Relaxed surfaces of PRbNa2 (Fm-3m)

Miller indices refer to the conventional cell with roughly a = 7.3 Å. A slab's termination, or an adsorbate's site, needn't be the most stable one. Unless it was free, the lattice is the bulk crystal's, which may come from another functional.

A (100) slab (16 Na, 8 P and 8 Rb atoms), relaxed in r2SCAN+rVV10:
32
Lattice="7.2957 0 0 0 7.2957 0 0 0 30.4915" pbc="T T F"
Na 1.824 1.824 8.522
Na 1.824 5.472 8.522
Rb 4.469 0 8.885
Rb 6.474 3.648 8.885
P 0.191 0 9.816
P 3.457 3.648 9.816
Na 1.824 1.824 11.526
Na 1.824 5.472 11.526
Na 5.472 1.824 11.628
Na 5.472 5.472 11.628
Rb 0.08 0 13.417
P 3.704 0 13.432
Rb 3.568 3.648 13.417
P 7.24 3.648 13.432
Na 5.472 1.824 15.197
Na 5.472 5.472 15.197
Na 1.824 1.824 15.295
Na 1.824 5.472 15.295
P 0.056 0 17.06
Rb 3.728 0 17.075
P 3.592 3.648 17.06
Rb 7.216 3.648 17.075
Na 1.824 1.824 18.864
Na 1.824 5.472 18.864
Na 5.472 1.824 18.966
Na 5.472 5.472 18.966
P 3.839 0 20.675
P 7.105 3.648 20.675
Rb 0.821 0 21.606
Rb 2.827 3.648 21.606
Na 5.472 1.824 21.97
Na 5.472 5.472 21.97

A (100) slab (8 Na, 4 P and 4 Rb atoms), relaxed in r2SCAN+rVV10 with the first 8 atoms held:
16
Lattice="5.1589 0 0 0 5.1589 0 0 0 28.6675" pbc="T T F"
Rb 0 0 11.598
P 2.579 2.579 11.598
Na 2.579 0 13.422
Na 0 2.579 13.422
P 0 0 15.246
Rb 2.579 2.579 15.246
Na 2.579 0 17.07
Na 0 2.579 17.07
Rb 2.579 2.579 6.997
P 0 0 8.17
Na 2.579 0 9.556
Na 0 2.579 9.556
Rb 0 0 18.826
P 2.579 2.579 19.034
Na 2.579 0 20.924
Na 0 2.579 20.924

A (331) slab (28 Na, 14 P and 14 Rb atoms), relaxed in r2SCAN+rVV10 with the first 22 atoms held:
56
Lattice="10.3177 0 0 2.5794 11.2435 0 0 0 27.6163" pbc="T T F"
Na 2.579 10.06 11.716
Na 7.738 10.06 11.716
P 5.159 8.285 12.134
P 10.318 8.285 12.134
Na 2.579 6.509 12.553
Na 7.738 6.509 12.553
Rb 5.159 4.734 12.971
Rb 10.318 4.734 12.971
Na 2.579 2.959 13.39
Na 7.738 2.959 13.39
P 5.159 1.184 13.808
P 10.318 1.184 13.808
Na 5.159 10.652 14.227
Na 10.318 10.652 14.227
Rb 2.579 8.876 14.645
Rb 7.738 8.876 14.645
Na 5.159 7.101 15.063
Na 10.318 7.101 15.063
P 2.579 5.326 15.482
P 7.738 5.326 15.482
Na 5.159 3.551 15.9
Na 10.318 3.551 15.9
Rb 5.35 3.393 7.741
Na 5.161 10.839 7.698
Na 10.272 11.032 7.721
Na 8.869 2.786 8.515
Na 1.942 2.52 8.568
P 5.099 0.233 8.767
P 10.333 0.364 8.787
Rb 7.828 8.043 9.29
Rb 2.473 8.09 9.295
Na 10.331 5.707 10.177
Na 5.149 5.975 10.317
P 2.641 4.33 10.538
P 7.679 4.327 10.501
Na 5.11 2.414 10.831
Rb 7.681 0.475 11.018
Rb 2.621 0.362 11.063
Na 10.37 2.3 11.084
Na 5.106 0.068 16.533
Rb 7.795 1.892 16.599
Rb 2.538 2.005 16.553
Na 2.628 11.196 16.785
P 5.097 9.281 17.078
P 10.377 9.284 17.115
Na 2.59 7.636 17.3
Na 7.725 7.903 17.439
Rb 5.265 5.521 18.321
Rb 10.228 5.568 18.327
P 5.144 2.003 18.829
P 10.378 2.134 18.85
Na 5.796 11.09 19.048
Na 9.187 10.825 19.101
Na 7.784 2.578 19.896
Na 2.578 2.772 19.918
Rb 2.388 10.218 19.875

A (111) slab (16 Na, 8 P and 8 Rb atoms), relaxed in r2SCAN+rVV10:
32
Lattice="5.1589 0 0 0 8.9354 0 0 0 32.7488" pbc="T T F"
Rb 0 3.117 7.812
Na 0 6.427 8.876
Na 2.579 1.22 9.161
P 2.579 4.423 9.896
P 0 0.12 10.065
Na 2.579 7.375 10.517
Na 0 3.013 11.032
Rb 0 6.026 12.095
Rb 2.579 1.42 12.213
Na 2.579 4.485 13.18
Na 0 8.933 13.246
P 0 2.989 14.245
P 2.579 7.445 14.283
Na 2.579 1.481 15.346
Na 0 5.967 15.289
Rb 2.579 4.485 16.34
Rb 0 8.918 16.409
Na 0 2.987 17.403
Na 2.579 7.436 17.46
P 2.579 1.478 18.504
P 0 5.958 18.466
Na 2.579 4.47 19.502
Na 0 8.919 19.569
Rb 0 3.047 20.536
Rb 2.579 7.377 20.654
Na 2.579 1.455 21.717
Na 0 6.028 22.232
P 2.579 4.348 22.683
P 0 0.045 22.853
Na 0 3.248 23.587
Na 2.579 6.976 23.873
Rb 2.579 1.35 24.937

A (210) slab (28 Na, 14 P and 14 Rb atoms), relaxed in r2SCAN+rVV10 with the first 20 atoms held:
56
Lattice="8.9354 0 0 -2.9785 13.3201 0 0 0 27.3196" pbc="T T F"
Rb 2.978 2.664 12.028
P 4.468 5.994 12.028
Rb 5.957 9.324 12.028
P -1.489 12.654 12.028
Na 0 1.998 12.844
Na 1.489 5.328 12.844
Na 2.978 8.658 12.844
Na 4.468 11.988 12.844
P 5.957 1.332 13.66
Rb 7.446 4.662 13.66
P 0 7.992 13.66
Rb 1.489 11.322 13.66
Na 2.978 0.666 14.476
Na 4.468 3.996 14.476
Na 5.957 7.326 14.476
Na -1.489 10.656 14.476
Rb 0 0 15.291
P 1.489 3.33 15.291
Rb 2.978 6.66 15.291
P 4.468 9.99 15.291
Rb 1.135 11.407 7.831
Na 6.78 2.755 7.986
Na -0.589 6.191 8.088
Na 2.087 3.514 8.281
Rb 5.014 5.618 8.848
Na 4.732 9.291 8.826
P 4.305 1.921 8.922
P -1.438 8.646 8.95
Na -2.112 11.25 9.679
Na 1.667 1.119 9.756
P -0.241 3.892 9.912
Rb 1.803 7.301 10.13
Rb 7.228 0.391 10.154
P 2.983 10.625 10.585
Na 1.297 13.102 11.007
Na 7.345 6.679 11.147
Na 5.887 3.313 11.152
Na 0.178 9.809 11.156
Na -0.178 6.175 16.164
Na 1.591 9.305 16.172
Na 3.048 12.671 16.167
Na 7.639 2.883 16.312
P 5.953 5.359 16.734
Rb 4.686 2.273 17.166
Rb -1.803 8.683 17.189
P 0.241 12.092 17.407
Na 1.312 1.545 17.564
Na 2.112 4.734 17.641
P 7.609 0.743 18.397
P 1.438 7.338 18.37
Na 4.204 6.693 18.494
Rb 3.921 10.367 18.472
Na -2.087 12.471 19.039
Na 0.589 9.794 19.232
Na 2.155 13.229 19.333
Rb 7.801 4.577 19.489
